Relaxed structures: Pnnm InS(010) on R-3m RbTmO2(10-14)

4 cells of InS(010) on 3 of RbTmO2(10-14), with [001] along [3-2-1-1]; the film is strained by +4.9% and +3.7% in the plane and −1.5% along its normal. The learned potential PET-MAD placed the film on the substrate, for up to three pairs of terminations. DFT then relaxed up to 6 Å on each side of the interface, with the rest of the substrate held and the rest of the film rigid, and the same atoms of each slab alone.

The interface (40 In, 48 O, 24 Rb, 40 S and 24 Tm atoms), relaxed in r2SCAN+rVV10:
176
Lattice="3.4033 7.5617 0 -6.8065 7.5617 0 0 0 60.48" pbc="T T F"
Rb -1.694 4.292 7.085
Rb 1.709 4.292 7.085
Rb -1.694 11.854 7.085
O -3.406 6.624 7.399
O -0.003 6.624 7.399
O -3.406 14.185 7.399
Tm -5.106 8.023 7.675
Tm -1.703 8.023 7.675
Tm 1.7 8.023 7.675
O -0.001 2.032 7.783
O -3.405 9.594 7.783
O -0.001 9.594 7.783
O -5.105 8.194 9.86
O -1.702 8.194 9.86
O 1.701 8.194 9.86
Tm -0.001 2.183 10.067
Rb -3.401 5.848 10.068
Rb 0.002 5.848 10.068
Tm -3.404 9.745 10.067
Tm 0 9.745 10.067
Rb -3.401 13.409 10.068
O -1.703 3.636 10.355
O -5.106 11.197 10.355
O -1.703 11.197 10.355
O 0 2.214 12.421
O -3.403 9.775 12.421
O 0 9.775 12.421
Tm -1.702 3.684 12.677
Rb -5.105 7.465 12.677
Rb -1.702 7.465 12.677
Rb 1.702 7.465 12.677
Tm -5.105 11.246 12.677
Tm -1.702 11.246 12.677
O -3.403 5.154 12.932
O 0 5.154 12.932
O -3.403 12.716 12.932
O -1.702 3.745 14.939
O -5.105 11.307 14.939
O -1.702 11.307 14.939
Rb 0 1.435 15.195
Tm -3.403 5.216 15.195
Tm 0 5.216 15.195
Rb -3.403 8.997 15.195
Rb 0 8.997 15.195
Tm -3.403 12.777 15.195
O -5.105 6.686 15.45
O -1.702 6.686 15.45
O 1.702 6.686 15.45
O -3.403 5.277 17.457
O 0 5.277 17.457
O -3.403 12.839 17.457
Rb -1.702 2.967 17.713
Tm -5.105 6.747 17.713
Tm -1.702 6.747 17.713
Tm 1.702 6.747 17.713
Rb -5.105 10.528 17.713
Rb -1.702 10.528 17.713
O 0 0.656 17.969
O -3.403 8.218 17.969
O 0 8.218 17.969
O -5.105 6.809 19.975
O -1.702 6.809 19.975
O 1.702 6.809 19.975
Tm 0 0.718 20.231
Rb -3.403 4.498 20.231
Rb 0 4.498 20.231
Tm -3.403 8.279 20.231
Tm 0 8.279 20.231
Rb -3.403 12.06 20.231
O -1.702 2.188 20.486
O -5.105 9.749 20.486
O -1.702 9.749 20.486
O 0.006 0.786 22.474
O -3.412 8.326 22.501
O -0.014 8.353 22.463
Rb 1.659 6.054 22.713
Tm -5.105 9.79 22.715
Tm -1.724 2.213 22.774
Rb -5.079 6.048 22.802
Tm -1.707 9.769 22.776
Rb -1.643 6.143 22.976
O -3.383 11.275 23.004
O -0.054 3.704 23.062
O -0.004 11.308 23.194
O -5.108 9.817 24.928
O -1.713 2.222 24.981
O -1.748 9.82 24.982
Tm 0.083 3.667 25.23
O 1.643 5.158 25.197
Rb 3.353 7.551 25.194
Tm -3.49 11.308 25.202
Tm -0.038 11.064 25.38
Rb -3.476 7.661 25.6
O -1.743 12.573 26.002
Rb 0.309 7.408 26.344
O -1.562 4.737 26.377
S -4.372 11.248 27.88
In -2.261 12.698 28.111
S -6.267 7.652 28.15
S -0.359 10.659 28.184
S -2.201 7.344 28.439
In -1.749 4.695 28.465
In -4.386 9.002 28.909
In -0.48 8.691 29.738
In -1.773 12.969 31.104
In -0.792 3.778 31.191
In 1.193 7.297 31.391
In -3.477 9.014 31.412
S 1.561 4.811 31.6
S -0.153 1.164 31.652
S -2.8 6.554 31.715
S -1.229 10.362 31.671
S -1.48 3.826 33.69
S 0.222 7.607 33.69
S -4.032 9.497 33.69
S -2.33 13.278 33.69
In -2.016 6.337 34.045
In -6.27 8.227 34.045
In -0.314 10.118 34.045
In -4.568 12.008 34.045
In -0.55 1.079 36.589
In 1.152 4.859 36.589
In -3.102 6.75 36.589
In -1.401 10.531 36.589
S -1.091 3.59 36.938
S 0.611 7.371 36.938
S -3.643 9.261 36.938
S -1.942 13.042 36.938
S 0.186 0.757 38.968
S 1.888 4.538 38.968
S -2.366 6.428 38.968
S -0.665 10.209 38.968
In -1.826 3.916 39.316
In -0.124 7.697 39.316
In -4.378 9.587 39.316
In -2.677 13.368 39.316
In -0.738 3.501 41.86
In 0.964 7.282 41.86
In -3.29 9.172 41.86
In -1.588 12.953 41.86
S -0.202 0.992 42.212
S 1.499 4.772 42.212
S -2.755 6.663 42.212
S -1.053 10.444 42.212
S -1.48 3.826 44.235
S 0.222 7.607 44.235
S -4.032 9.497 44.235
S -2.33 13.278 44.235
In -2.016 6.337 44.59
In -6.27 8.227 44.59
In -0.314 10.118 44.59
In -4.568 12.008 44.59
In -0.55 1.079 47.134
In 1.152 4.859 47.134
In -3.102 6.75 47.134
In -1.401 10.531 47.134
S -1.091 3.59 47.483
S 0.611 7.371 47.483
S -3.643 9.261 47.483
S -1.942 13.042 47.483
S 0.17 0.759 49.536
S 1.872 4.54 49.536
S -2.382 6.431 49.536
S -0.681 10.211 49.536
In -1.838 3.915 49.857
In -0.136 7.695 49.857
In -4.39 9.586 49.857
In -2.689 13.367 49.857
In -0.54 3.307 52.254
In 1.161 7.088 52.254
In -3.093 8.979 52.254
In -1.391 12.759 52.254
S -0.575 1.053 53.258
S 1.126 4.834 53.258
S -3.128 6.724 53.258
S -1.426 10.505 53.258

The strained slab of Pnnm InS(010) alone (40 In and 40 S atoms), relaxed in r2SCAN+rVV10:
80
Lattice="3.4033 7.5617 0 -6.8065 7.5617 0 0 0 40.32" pbc="T T F"
S -5.813 7.372 7.277
S -4.111 11.152 7.276
S -1.869 7.558 8.027
S -0.168 11.338 8.026
In -4.163 8.891 8.229
In -2.461 12.672 8.229
In -2.076 5.376 9.328
In -0.374 9.157 9.328
In -3.775 9.168 10.992
In -2.073 12.948 10.992
In -0.672 3.691 11.081
In 1.03 7.472 11.081
S -0.152 1.159 11.388
S 1.55 4.939 11.388
S -3.088 6.626 11.466
S -1.386 10.407 11.466
S -1.554 3.861 13.453
S 0.148 7.642 13.453
S -4.106 9.533 13.453
S -2.405 13.314 13.453
In -2.09 6.372 13.808
In -6.344 8.263 13.808
In -0.388 10.153 13.808
In -4.642 12.043 13.808
In -0.624 1.114 16.352
In 1.077 4.895 16.352
In -3.177 6.785 16.352
In -1.475 10.566 16.352
S -1.165 3.626 16.701
S 0.537 7.406 16.701
S -3.718 9.297 16.701
S -2.016 13.078 16.701
S 0.112 0.792 18.731
S 1.813 4.573 18.731
S -2.441 6.464 18.731
S -0.739 10.245 18.731
In -1.9 3.951 19.079
In -0.199 7.732 19.079
In -4.453 9.623 19.079
In -2.751 13.403 19.079
In -0.812 3.536 21.623
In 0.89 7.317 21.623
In -3.364 9.208 21.623
In -1.663 12.989 21.623
S -0.277 1.027 21.975
S 1.425 4.808 21.975
S -2.829 6.698 21.975
S -1.128 10.479 21.975
S -1.554 3.861 23.998
S 0.148 7.642 23.998
S -4.106 9.533 23.998
S -2.405 13.314 23.998
In -2.09 6.372 24.353
In -6.344 8.263 24.353
In -0.388 10.153 24.353
In -4.642 12.043 24.353
In -0.624 1.114 26.896
In 1.077 4.895 26.896
In -3.177 6.785 26.896
In -1.475 10.566 26.896
S -1.165 3.626 27.246
S 0.537 7.406 27.246
S -3.718 9.297 27.246
S -2.016 13.078 27.246
S 0.096 0.795 29.299
S 1.798 4.576 29.299
S -2.457 6.466 29.299
S -0.755 10.247 29.299
In -1.912 3.95 29.62
In -0.211 7.731 29.62
In -4.465 9.621 29.62
In -2.763 13.402 29.62
In -0.615 3.343 32.017
In 1.087 7.123 32.017
In -3.167 9.014 32.017
In -1.466 12.795 32.017
S -0.65 1.089 33.021
S 1.052 4.87 33.021
S -3.202 6.76 33.021
S -1.501 10.541 33.021
